Relaxed structures from a DFT study of these cases:
- F on Si's site in TiSi2 (Fddd)
- interstitial F in TiSi2 (Fddd)
- off-center F on Ti's site in TiSi2 (Fddd)

They can include metastable forms and reference structures, such as a clean host or a free molecule. Learned potentials proposed many of the starting structures, and made any amorphous part.

A periodic cell (FSi128Ti63), relaxed in r2SCAN:
192
Lattice="9.5576 8.2293 8.5228 -9.5576 -8.2293 8.5228 9.5576 -8.2293 -8.5228" pbc="T T T"
Si 8.363 -8.953 -6.397
Ti 8.356 -6.189 -6.396
Si 7.166 -9.568 -4.269
Ti 9.554 -8.23 -4.265
Si 7.164 -6.904 -4.267
Si 9.552 -5.408 -4.279
Ti 7.127 -4.129 -4.27
Ti 11.955 -4.128 -4.27
Si 3.576 -13.058 -2.137
Ti 3.577 -10.295 -2.119
Si 5.981 -8.936 -2.143
Si 3.586 -7.517 -2.141
Si 8.371 -7.499 -2.137
Ti 5.977 -6.168 -2.136
Ti 10.751 -6.157 -2.145
Si 3.581 -4.833 -2.135
Si 8.362 -4.817 -2.14
Si 13.139 -4.837 -2.131
Si 5.965 -3.381 -2.124
Si 10.737 -3.376 -2.15
Ti 3.576 -2.054 -2.128
Ti 13.145 -2.06 -2.107
Ti 8.338 -2.028 -2.096
Si 2.406 -13.663 -0.009
Si 4.814 -9.61 -0.041
Ti 2.403 -8.202 -0.015
Ti 7.182 -8.222 -0.013
Si -0.001 -6.918 0.01
Si 4.787 -6.888 -0.005
Si 9.564 -6.888 -0.009
Si 11.947 -5.455 -0.005
Si 2.382 -5.442 -0.007
Si 7.176 -5.445 -0.005
Ti 4.775 -4.122 0
Ti 9.555 -4.112 -0.002
Si 2.385 -2.778 -0.001
Si 7.159 -2.791 0.017
Si 11.936 -2.78 0.007
Si 4.772 -1.344 0.009
Si 9.548 -1.339 0.037
Si 14.336 -1.335 0.001
Ti 2.391 -0.01 -0.002
Ti 7.166 -0.008 0.01
Ti 11.947 -0.001 0.01
Ti 16.726 -0.002 -0.004
Si 2.34 -10.933 0.131
Si 0.088 -9.657 0.1
Si 3.761 -8.805 2.013
Si 1.196 -13.156 2.101
Si 3.729 -11.78 2.1
Si -1.217 -11.657 2.106
Ti 5.983 -10.285 2.12
Si 8.366 -8.946 2.124
Si 1.189 -7.488 2.129
Si 6.005 -7.476 2.118
Ti -1.192 -6.168 2.134
Ti 8.37 -6.168 2.127
Ti 3.595 -6.124 2.113
Si 1.192 -4.841 2.13
Si 5.987 -4.827 2.127
Si 10.753 -4.835 2.128
Si -1.193 -3.397 2.129
Si 3.587 -3.381 2.126
Si 8.371 -3.389 2.14
Si 13.14 -3.396 2.128
Ti 1.195 -2.058 2.13
Ti 5.977 -2.052 2.14
Ti 10.754 -2.06 2.143
Ti 15.528 -2.062 2.128
Si 3.582 -0.721 2.136
Si 8.362 -0.719 2.147
Si 13.139 -0.727 2.137
Si 1.193 0.723 2.126
Si 5.98 0.722 2.138
Si 10.75 0.713 2.137
Si 15.528 0.715 2.128
Ti 3.582 2.026 2.126
Ti 8.365 2.054 2.135
Ti 13.135 2.053 2.127
Si -1.181 -8.948 2.17
F 1.876 -10.44 3.309
Ti 4.772 -8.232 4.233
Si 2.388 -6.804 4.222
Si -0.237 -11.037 4.285
Si 4.773 -10.998 4.268
Si -2.426 -9.559 4.284
Si 7.177 -9.566 4.254
Ti -0.017 -8.174 4.309
Ti 9.555 -8.228 4.257
Si -2.393 -6.882 4.264
Si 7.172 -6.888 4.259
Si -0.002 -5.43 4.261
Si 4.785 -5.43 4.252
Si 9.559 -5.448 4.26
Ti -2.391 -4.113 4.256
Ti 2.392 -4.083 4.259
Ti 7.169 -4.11 4.262
Ti 11.945 -4.114 4.258
Si -0.001 -2.765 4.259
Si 4.783 -2.769 4.265
Si 9.562 -2.783 4.279
Si 14.332 -2.778 4.262
Si 2.389 -1.333 4.261
Si 7.173 -1.339 4.278
Si 11.947 -1.332 4.273
Ti 4.783 -0.001 4.267
Ti 9.56 -0.001 4.27
Ti 14.337 0 4.258
Si 2.382 1.326 4.261
Si 7.179 1.328 4.272
Si 11.944 1.337 4.262
Si 4.78 2.762 4.26
Si 9.561 2.777 4.266
Si 14.329 2.777 4.254
Ti 7.163 4.11 4.261
Ti 11.943 4.113 4.259
Si 2.471 -9.241 4.386
Si 1.162 -8.974 6.43
Si 5.969 -8.962 6.385
Si -3.605 -8.942 6.406
Si -5.985 -7.502 6.393
Si -1.212 -7.489 6.417
Si 3.584 -7.498 6.396
Si 8.36 -7.519 6.388
Ti -3.591 -6.165 6.391
Ti 1.19 -6.179 6.384
Ti 5.964 -6.172 6.387
Ti 10.748 -6.16 6.399
Si -1.193 -4.819 6.388
Si 3.58 -4.833 6.382
Si 8.36 -4.83 6.382
Si -3.578 -3.384 6.376
Si 1.193 -3.391 6.392
Si 5.976 -3.395 6.393
Si 10.778 -3.376 6.418
Ti 3.583 -2.054 6.393
Ti 8.375 -2.058 6.414
Ti -1.191 -2.047 6.387
Si 1.195 -0.71 6.391
Si 5.983 -0.721 6.403
Si 10.738 -0.744 6.415
Si 3.586 0.726 6.395
Si 8.371 0.706 6.41
Ti 10.752 2.041 6.403
Ti 5.977 2.054 6.395
Si 8.364 3.384 6.392
Si 5.975 4.835 6.394
Si 10.749 4.831 6.391
Ti 8.36 6.167 6.388
Si -4.776 -6.908 8.518
Si 0.005 -6.893 8.529
Si 4.782 -6.898 8.525
Si 9.556 -6.906 8.517
Si -2.379 -5.458 8.519
Si 2.386 -5.45 8.517
Si 7.169 -5.46 8.517
Ti 9.557 -4.151 8.51
Ti -4.76 -4.117 8.49
Ti 0.001 -4.114 8.522
Ti 4.772 -4.123 8.514
Si -2.372 -2.779 8.518
Si 2.39 -2.779 8.523
Si 7.166 -2.775 8.519
Si 0.006 -1.333 8.521
Si 4.777 -1.34 8.529
Ti 2.395 -0.002 8.522
Ti 7.192 -0.03 8.545
Si 4.789 1.328 8.529
Si 7.17 2.772 8.526
Ti 4.777 4.113 8.519
Ti 9.554 4.118 8.521
Si 7.168 5.447 8.521
Si 9.556 6.885 8.521
Si -3.569 -4.859 10.641
Si 5.969 -4.843 10.636
Si 3.583 -3.4 10.65
Si 1.196 0.721 10.65
Si 1.193 -4.839 10.651
Si -1.193 -3.397 10.654
Ti 1.195 -2.058 10.652
Ti 5.979 -2.063 10.656
Si 3.586 -0.722 10.657
Si 5.984 0.71 10.658
Ti 3.583 2.054 10.652
Si 5.971 3.387 10.651
Si 0 -2.781 12.782
Si 4.763 -2.778 12.782
Si 2.384 -1.336 12.783
Ti 4.769 0.008 12.789
Si 2.382 1.338 12.785
Si 4.774 2.783 12.78
Si 1.19 -0.72 14.913

A periodic cell (FSi128Ti63), relaxed in r2SCAN:
192
Lattice="9.5576 8.2293 8.5228 -9.5576 -8.2293 8.5228 9.5576 -8.2293 -8.5228" pbc="T T T"
Si 8.357 -8.947 -6.402
Ti 8.349 -6.188 -6.407
Si 7.164 -9.576 -4.266
Si 7.157 -6.919 -4.275
Si 9.547 -5.592 -4.275
Ti 7.151 -4.133 -4.281
Si 4.773 -11.006 -4.248
Ti 11.957 -4.227 -4.216
Si 3.572 -13.049 -2.107
Ti 3.567 -10.284 -2.113
Si 5.98 -8.938 -2.145
Si 3.59 -7.509 -2.147
Si 8.366 -7.518 -2.141
Ti 5.985 -6.167 -2.14
Ti 10.761 -6.174 -2.13
Si 13.168 -4.863 -2.099
Si 3.591 -4.827 -2.138
Si 8.372 -4.829 -2.127
Si 5.981 -3.379 -2.135
Si 10.79 -3.354 -2.109
Si 2.38 -13.656 0.013
Ti 4.747 -12.306 0.035
Si 4.812 -9.588 -0.036
Ti 2.386 -8.171 -0.028
Ti 7.176 -8.221 -0.011
Si 4.789 -6.878 -0.011
Si 9.558 -6.891 -0.003
Si 2.385 -5.423 -0.014
Si 7.172 -5.441 0
Si 11.945 -5.445 0.011
Ti 4.781 -4.109 -0.006
Ti 9.563 -4.111 0.004
Si 2.394 -2.759 -0.003
Si 7.178 -2.775 -0.007
Si 11.964 -2.77 0.013
Si 0.003 -1.33 -0.003
Si 4.783 -1.327 -0.004
Si 9.574 -1.327 -0.008
Si 14.331 -1.331 -0.01
Ti 2.39 0 -0.001
Ti 7.164 0.002 0.005
Ti 11.95 0.006 0.009
Si 2.295 -10.911 0.099
Si 0.073 -9.617 0.128
Si 3.723 -8.869 2.005
Si 1.176 -13.082 2.135
Si -1.224 -11.61 2.104
Ti 5.985 -10.297 2.122
Si -1.283 -8.88 2.111
Si 8.367 -8.946 2.123
Si 5.992 -7.504 2.127
Si 1.171 -7.268 2.06
Ti -1.195 -6.155 2.135
Ti 3.579 -6.169 2.122
Ti 8.366 -6.17 2.132
Si 1.187 -4.791 2.126
Si 5.976 -4.837 2.123
Si 10.751 -4.832 2.137
Si -1.2 -3.39 2.138
Si 3.585 -3.394 2.125
Si 8.368 -3.39 2.134
Si 13.139 -3.394 2.142
Ti 1.191 -2.052 2.127
Ti 5.977 -2.056 2.129
Ti 10.75 -2.056 2.135
Ti 15.52 -2.059 2.131
Si 3.58 -0.714 2.131
Si 8.365 -0.724 2.129
Si 13.136 -0.726 2.132
Si 1.192 0.732 2.13
Si 5.973 0.722 2.136
Si 10.749 0.72 2.13
Si 15.519 0.72 2.12
Ti 3.575 2.068 2.141
Ti 8.362 2.058 2.133
Si 3.566 -11.615 2.189
F 1.189 -9.563 3.363
Si 2.754 -9.931 3.984
Ti 4.755 -8.265 4.236
Si 14.334 2.775 4.249
Si -0.072 -11.384 4.35
Si 4.935 -11.091 4.31
Si -2.347 -9.598 4.25
Si 7.188 -9.572 4.256
Ti -4.779 -8.227 4.263
Ti -0.026 -8.128 4.268
Si -2.415 -6.874 4.262
Si 7.168 -6.896 4.258
Si 2.406 -6.848 4.282
Si 4.782 -5.453 4.254
Si 9.557 -5.453 4.263
Si -4.794 -5.442 4.275
Si -0.015 -5.396 4.274
Ti -2.398 -4.108 4.272
Ti 2.39 -4.11 4.262
Ti 7.167 -4.121 4.256
Ti 11.944 -4.113 4.269
Si -0.005 -2.774 4.263
Si 4.782 -2.786 4.257
Si 9.557 -2.784 4.273
Si 2.392 -1.359 4.259
Si 7.176 -1.343 4.266
Si 11.943 -1.331 4.27
Ti -0.003 -0.03 4.259
Ti 4.783 -0.015 4.261
Ti 9.559 -0.002 4.255
Ti 14.335 -0.004 4.254
Si 2.398 1.289 4.267
Si 7.174 1.322 4.261
Si 11.949 1.334 4.254
Si 4.798 2.749 4.267
Si 9.57 2.773 4.262
Ti 7.195 4.09 4.272
Ti -5.968 -10.279 6.389
Ti -1.177 -10.285 6.384
Ti 3.576 -10.289 6.356
Si -3.575 -8.953 6.388
Si 1.216 -8.955 6.402
Si 5.974 -8.954 6.381
Si -5.975 -7.497 6.394
Si -1.21 -7.507 6.411
Si 3.579 -7.522 6.381
Si 8.365 -7.514 6.388
Ti -3.593 -6.17 6.401
Ti 1.182 -6.185 6.379
Ti 5.971 -6.173 6.387
Ti 10.751 -6.156 6.405
Si -1.212 -4.822 6.403
Si 3.584 -4.842 6.385
Si 8.359 -4.828 6.383
Si -3.598 -3.389 6.406
Si 1.191 -3.4 6.391
Si 5.975 -3.403 6.386
Si 10.764 -3.373 6.412
Ti -1.196 -2.056 6.392
Ti 3.584 -2.068 6.39
Ti 8.374 -2.052 6.416
Si 1.198 -0.725 6.393
Si 5.972 -0.738 6.388
Si 10.732 -0.737 6.404
Si 3.592 0.698 6.396
Si 8.366 0.704 6.381
Ti 5.987 2.043 6.4
Ti 10.76 2.045 6.394
Si 8.38 3.38 6.399
Si 6.009 4.812 6.428
Si 10.761 4.835 6.389
Ti 8.37 6.169 6.396
Ti 7.165 -8.225 8.514
Si -4.786 -6.887 8.535
Si -0.004 -6.891 8.526
Si 4.773 -6.894 8.511
Si 9.556 -6.896 8.519
Si -2.4 -5.451 8.534
Si 2.38 -5.453 8.512
Si 7.164 -5.451 8.512
Ti -0.005 -4.113 8.524
Ti 4.77 -4.12 8.511
Ti 9.546 -4.139 8.511
Si -2.377 -2.775 8.526
Si 2.387 -2.779 8.522
Si 7.156 -2.761 8.517
Si 0.002 -1.336 8.522
Si 4.769 -1.338 8.523
Ti 2.391 0 8.524
Ti 7.161 -0.004 8.505
Si 4.774 1.34 8.529
Si 9.519 1.325 8.489
Si 7.167 2.792 8.528
Ti 4.781 4.114 8.538
Ti 9.554 4.141 8.518
Si 7.176 5.466 8.536
Ti 3.579 -6.176 10.643
Si 5.971 -4.838 10.632
Si 3.582 -3.399 10.646
Si 5.967 0.724 10.65
Si -3.58 -4.84 10.657
Si 1.196 -4.834 10.65
Si -1.19 -3.396 10.658
Ti 1.194 -2.057 10.651
Ti 5.966 -2.06 10.654
Si 3.582 -0.717 10.655
Si 1.197 0.724 10.654
Ti 3.581 2.061 10.661
Si 5.965 3.39 10.667
Ti 2.395 -4.115 12.779
Si 0.009 -2.781 12.785
Si 4.769 -2.78 12.776
Si 2.391 -1.335 12.781
Ti -0.001 -0.001 12.782
Si 2.384 1.339 12.792
Si 1.199 -0.715 14.913

A periodic cell (FSi127Ti64), relaxed in r2SCAN:
192
Lattice="9.5576 8.2293 8.5228 -9.5576 -8.2293 8.5228 9.5576 -8.2293 -8.5228" pbc="T T T"
Si 8.227 -9.102 -6.391
Ti 8.449 -6.261 -6.397
F 10.3 -7.45 -6.094
Ti 4.781 -8.227 -4.262
Ti 9.572 -8.18 -4.324
Si 7.173 -6.897 -4.283
Si 4.775 -5.452 -4.259
Ti 11.951 -4.139 -4.273
Si 4.771 -11.017 -4.248
Si 7.128 -9.58 -4.236
Si 9.537 -5.361 -4.229
Si 3.587 -13.064 -2.122
Ti 3.579 -10.291 -2.123
Si 5.957 -8.947 -2.122
Si 3.581 -7.507 -2.133
Si 8.36 -7.511 -2.143
Ti 5.976 -6.174 -2.138
Ti 10.746 -6.17 -2.124
Si 3.584 -4.832 -2.129
Si 8.344 -4.833 -2.121
Si 13.153 -4.837 -2.133
Si 5.968 -3.392 -2.127
Si 10.757 -3.393 -2.131
Ti 8.363 -2.058 -2.13
Ti 13.143 -2.06 -2.129
Si 2.367 -13.713 0.017
Ti -0.002 -12.36 0.003
Si 2.387 -11.019 0.004
Si 0 -9.57 -0.001
Si 4.773 -9.567 0.005
Ti 2.388 -8.226 0
Ti 7.168 -8.228 -0.007
Si 0.001 -6.894 0
Si 4.775 -6.892 -0.005
Si 9.555 -6.896 -0.004
Si 11.95 -5.454 -0.003
Si 2.388 -5.447 -0.001
Si 7.157 -5.449 0.001
Ti 0.004 -4.111 0.003
Ti 4.772 -4.111 0.002
Ti 9.555 -4.115 -0.002
Si 2.384 -2.778 0.006
Si 7.162 -2.772 0.004
Si 11.948 -2.782 0.001
Si 0.018 -1.269 0.005
Si 4.767 -1.331 -0.004
Si 9.558 -1.338 -0.001
Si 14.334 -1.338 0.003
Ti 7.168 0.002 0
Ti 11.948 -0.001 -0.001
Si 1.215 -12.991 2.119
Si -1.203 -11.634 2.127
Si 3.593 -11.608 2.13
Ti 1.196 -10.282 2.129
Ti 5.975 -10.283 2.131
Si -1.194 -8.956 2.13
Si 3.582 -8.946 2.132
Si 8.36 -8.949 2.121
Si 1.196 -7.51 2.131
Si 5.967 -7.507 2.121
Ti -1.193 -6.18 2.134
Ti 3.582 -6.168 2.129
Ti 8.359 -6.17 2.124
Si 1.193 -4.843 2.131
Si 5.968 -4.827 2.129
Si 10.75 -4.835 2.128
Si -1.197 -3.43 2.13
Si 3.573 -3.381 2.131
Si 8.361 -3.393 2.128
Si 13.137 -3.397 2.134
Ti 10.749 -2.057 2.131
Ti 15.511 -2.082 2.138
Ti 1.181 -2.031 2.128
Ti 5.953 -2.039 2.13
Si 3.557 -0.69 2.125
Si 8.365 -0.72 2.128
Si 13.136 -0.726 2.134
Si 5.979 0.73 2.133
Si 10.752 0.72 2.13
Si 15.519 0.707 2.121
Ti 13.144 2.054 2.129
Si 7.151 -6.88 4.24
Si 9.545 -5.45 4.249
Ti -2.396 -12.335 4.266
Si -4.777 -11.007 4.264
Si -0.003 -11.006 4.257
Si 4.786 -11 4.266
Si -2.39 -9.564 4.263
Si 2.393 -9.571 4.26
Si 7.172 -9.562 4.258
Ti -4.779 -8.23 4.264
Ti 0 -8.229 4.261
Ti 4.781 -8.224 4.259
Si -2.389 -6.893 4.264
Si 2.391 -6.889 4.262
Si -4.782 -5.454 4.263
Si 0.002 -5.452 4.263
Si 4.772 -5.443 4.263
Ti -2.392 -4.12 4.267
Ti 2.384 -4.114 4.26
Ti 7.163 -4.109 4.259
Ti 11.943 -4.124 4.265
Si 0.002 -2.772 4.259
Si 4.774 -2.781 4.261
Si 9.553 -2.777 4.261
Si 2.389 -1.318 4.26
Si 7.17 -1.334 4.256
Si 11.947 -1.341 4.263
Ti 4.79 0.006 4.267
Ti 9.56 -0.002 4.262
Si 7.18 1.34 4.264
Si 11.945 1.337 4.26
Si 4.822 2.8 4.26
Si 9.562 2.782 4.261
Ti 11.948 4.117 4.263
Si 2.546 1.386 4.411
Si 8.335 -7.522 6.334
Ti -5.981 -10.283 6.394
Si -3.584 -8.951 6.393
Si 1.196 -8.951 6.392
Si 5.97 -8.95 6.389
Si -5.975 -7.503 6.396
Si -1.193 -7.51 6.393
Si 3.581 -7.51 6.39
Ti -3.583 -6.173 6.392
Ti 1.196 -6.172 6.393
Ti 5.971 -6.171 6.39
Ti 10.761 -6.156 6.353
Si -1.192 -4.834 6.393
Si 3.583 -4.833 6.394
Si 8.355 -4.831 6.391
Si -3.587 -3.4 6.399
Si 1.193 -3.39 6.392
Si 5.968 -3.392 6.391
Si 10.749 -3.39 6.393
Ti -1.195 -2.058 6.387
Ti 8.361 -2.058 6.39
Ti 3.578 -2.048 6.386
Si 1.188 -0.714 6.385
Si 5.981 -0.725 6.395
Si 10.754 -0.724 6.392
Si 3.63 0.694 6.444
Si 8.368 0.722 6.393
Ti 5.988 2.062 6.401
Ti 10.752 2.059 6.392
Si 8.369 3.397 6.395
Si 5.981 4.84 6.399
Si 10.755 4.843 6.396
Si 9.471 -6.869 8.351
Ti -7.187 -8.205 8.522
Ti 7.167 -8.221 8.511
Si -4.774 -6.887 8.526
Si 0.002 -6.892 8.523
Si 4.774 -6.894 8.518
Si -2.381 -5.453 8.52
Si 2.389 -5.451 8.524
Si 7.161 -5.454 8.545
Ti -4.777 -4.119 8.531
Ti 0.002 -4.113 8.522
Ti 4.786 -4.123 8.527
Si -2.385 -2.776 8.523
Si 2.394 -2.782 8.522
Si 7.171 -2.783 8.518
Si 0 -1.338 8.517
Si 4.781 -1.342 8.526
Ti 2.388 -0.005 8.529
Ti 7.169 -0.001 8.524
Si 4.795 1.347 8.538
Si 7.176 2.776 8.528
Ti 4.781 4.114 8.526
Si 7.17 5.451 8.525
Si -3.559 -4.821 10.649
Ti 1.197 -2.056 10.65
Si 1.196 0.725 10.645
Ti 3.585 2.056 10.65
Ti -5.947 -6.152 10.663
Ti -1.19 -6.169 10.653
Si 1.199 -4.836 10.653
Si 5.969 -4.836 10.666
Si -1.187 -3.389 10.654
Si 3.588 -3.397 10.654
Ti 5.978 -2.065 10.654
Si 3.59 -0.724 10.652
Si 5.979 0.71 10.661
Si 5.971 3.383 10.657
Ti -2.382 -4.108 12.788
Si 0.003 -2.775 12.786
Si 2.394 -1.339 12.777
Ti 0.001 0 12.76
Si 2.393 1.329 12.772
Ti -1.188 -2.042 14.926
Si 1.2 -0.713 14.892

A periodic cell (FSi127Ti64), relaxed in r2SCAN:
192
Lattice="9.5576 8.2293 8.5228 -9.5576 -8.2293 8.5228 9.5576 -8.2293 -8.5228" pbc="T T T"
Si 8.245 -9.002 -6.388
Si 4.778 -11.013 -4.254
Ti 4.78 -8.229 -4.262
Si 7.168 -6.892 -4.278
Si 9.572 -5.466 -4.286
Ti 7.166 -4.121 -4.268
Ti 11.954 -4.126 -4.267
Si 7.149 -9.579 -4.244
Si 8.38 -7.515 -2.172
Si 3.585 -13.073 -2.121
Ti 3.582 -10.294 -2.126
Si 5.968 -8.95 -2.13
Si 3.582 -7.511 -2.134
Ti 5.979 -6.18 -2.139
Ti 10.75 -6.162 -2.115
Si 3.583 -4.836 -2.129
Si 8.362 -4.844 -2.14
Si 13.152 -4.831 -2.128
Si 5.972 -3.403 -2.135
Si 10.757 -3.394 -2.133
Ti 3.577 -2.062 -2.12
Ti 8.365 -2.065 -2.135
Ti 13.142 -2.059 -2.131
Si 2.375 -13.695 0.025
Ti -0.007 -12.356 0.005
Si 2.392 -11.019 0.001
Si -0.001 -9.572 0.004
Si 4.775 -9.569 0.001
Ti 2.389 -8.224 0
Ti 7.174 -8.228 -0.018
Si 0 -6.891 0.001
Si 4.779 -6.89 -0.006
Si 9.556 -6.899 -0.004
Si 11.956 -5.453 0.005
Si 2.387 -5.445 -0.001
Si 7.167 -5.449 -0.008
Ti 4.771 -4.109 0.001
Ti 9.559 -4.121 -0.006
Si 2.373 -2.758 0.023
Si 7.169 -2.784 -0.007
Si 11.949 -2.779 0
Si 4.798 -1.35 -0.018
Si 9.558 -1.341 -0.003
Si 14.332 -1.332 0.002
Ti 7.167 0.001 0
Ti 11.945 -0.002 -0.002
Ti 2.317 0.027 0.111
Ti -1.212 -14.415 2.108
Si 1.195 -13.066 2.131
Si -1.2 -11.629 2.13
Si 3.59 -11.629 2.131
Ti 1.195 -10.306 2.131
Ti 5.974 -10.29 2.126
Si 8.36 -8.95 2.122
Si -1.191 -8.95 2.132
Si 3.581 -8.95 2.13
Si 1.195 -7.509 2.131
Si 5.971 -7.513 2.116
Ti -1.193 -6.172 2.134
Ti 3.583 -6.172 2.127
Ti 8.362 -6.171 2.124
Si 1.195 -4.825 2.131
Si 5.973 -4.839 2.124
Si 10.752 -4.835 2.131
Si -1.187 -3.401 2.125
Si 3.576 -3.401 2.136
Si 8.365 -3.394 2.125
Si 13.14 -3.394 2.136
Ti 5.98 -2.063 2.126
Ti 10.752 -2.059 2.131
Ti 15.524 -2.063 2.135
Ti 1.195 -1.937 2.131
Si 3.702 -0.773 2.127
Si 8.37 -0.725 2.128
Si 13.135 -0.725 2.133
F 1.195 0.308 2.131
Si 5.996 0.726 2.143
Si 10.752 0.721 2.131
Si 15.508 0.726 2.118
Ti 8.368 2.058 2.131
Ti 13.137 2.058 2.13
Ti 3.602 2.043 2.154
Si 7.154 -6.881 4.24
Si 0.016 -2.758 4.239
Ti 0.072 0.027 4.15
Si -4.784 -11.005 4.266
Si -0.002 -11.019 4.26
Si 4.782 -11.001 4.261
Si -2.386 -9.569 4.26
Si 2.39 -9.572 4.257
Si 7.167 -9.562 4.25
Ti -4.785 -8.228 4.279
Ti 0 -8.224 4.262
Ti 4.779 -8.225 4.255
Si -2.389 -6.89 4.268
Si 2.389 -6.891 4.26
Si 9.549 -5.453 4.256
Si -4.778 -5.449 4.27
Si 0.002 -5.445 4.263
Si 4.774 -5.448 4.257
Ti -2.382 -4.109 4.261
Ti 2.391 -4.123 4.263
Ti 7.165 -4.112 4.256
Ti 11.945 -4.121 4.267
Si 4.782 -2.783 4.264
Si 9.555 -2.779 4.261
Si 2.432 -1.335 4.284
Si 7.172 -1.332 4.259
Si 11.946 -1.341 4.264
Ti 4.794 0.017 4.278
Ti 9.56 -0.002 4.263
Si 7.184 1.341 4.271
Si 11.945 1.336 4.262
Si 4.81 2.801 4.263
Si 9.562 2.78 4.262
Si 14.33 2.775 4.263
Ti 11.946 4.117 4.266
Si 2.515 1.386 4.412
Si 8.328 -7.527 6.34
Si -3.578 -8.95 6.391
Si 1.193 -8.955 6.389
Si 5.966 -8.952 6.383
Si -5.99 -7.515 6.433
Si -1.193 -7.511 6.395
Si 3.578 -7.511 6.387
Ti -3.589 -6.18 6.4
Ti 1.195 -6.17 6.39
Ti 5.964 -6.169 6.381
Ti 10.755 -6.162 6.376
Si -1.194 -4.836 6.39
Si 3.582 -4.835 6.392
Si 8.353 -4.831 6.389
Si -3.582 -3.403 6.396
Si 1.195 -3.387 6.386
Si 5.973 -3.391 6.391
Si 10.747 -3.394 6.394
Ti -1.187 -2.062 6.382
Ti 3.587 -2.052 6.398
Ti 8.362 -2.059 6.392
Si 1.193 -0.712 6.378
Si 5.981 -0.723 6.401
Si 10.754 -0.725 6.395
Si 3.619 0.703 6.444
Si 8.369 0.718 6.397
Ti 5.983 2.06 6.403
Ti 10.752 2.059 6.394
Si 8.365 3.394 6.392
Si 5.974 4.838 6.394
Si 10.752 4.842 6.399
Si 9.432 -6.843 8.372
Ti 7.153 -8.212 8.506
Si -4.779 -6.892 8.54
Si 0.002 -6.893 8.522
Si 4.763 -6.889 8.514
Si -2.383 -5.454 8.521
Si 2.385 -5.449 8.523
Si 7.137 -5.429 8.521
Ti -4.777 -4.121 8.529
Ti 0.001 -4.113 8.519
Ti 4.775 -4.11 8.522
Si -2.384 -2.776 8.518
Si 2.385 -2.779 8.522
Si 7.165 -2.772 8.523
Si 0.001 -1.336 8.515
Si 4.78 -1.333 8.534
Ti 2.387 -0.003 8.534
Ti 7.168 0.004 8.53
Si 4.793 1.348 8.545
Si 7.173 2.782 8.527
Ti 4.782 4.117 8.528
Ti 9.556 4.106 8.521
Si 7.165 5.446 8.52
Si 9.515 6.894 8.5
Si -3.564 -4.828 10.65
Si 1.195 -4.834 10.654
Si 5.953 -4.828 10.657
Si -1.189 -3.389 10.652
Si 3.578 -3.389 10.655
Ti 1.195 -2.052 10.654
Ti 5.973 -2.06 10.658
Si 3.587 -0.721 10.663
Si 1.195 0.728 10.654
Si 5.976 0.716 10.668
Ti 3.585 2.059 10.66
Si 5.974 3.39 10.66
Ti -2.385 -4.11 12.785
Si 0.004 -2.779 12.785
Si 2.388 -1.336 12.792
Ti 0.002 -0.003 12.773
Si 2.391 1.33 12.788
Ti -1.198 -2.052 14.909
Si 1.196 -0.712 14.929
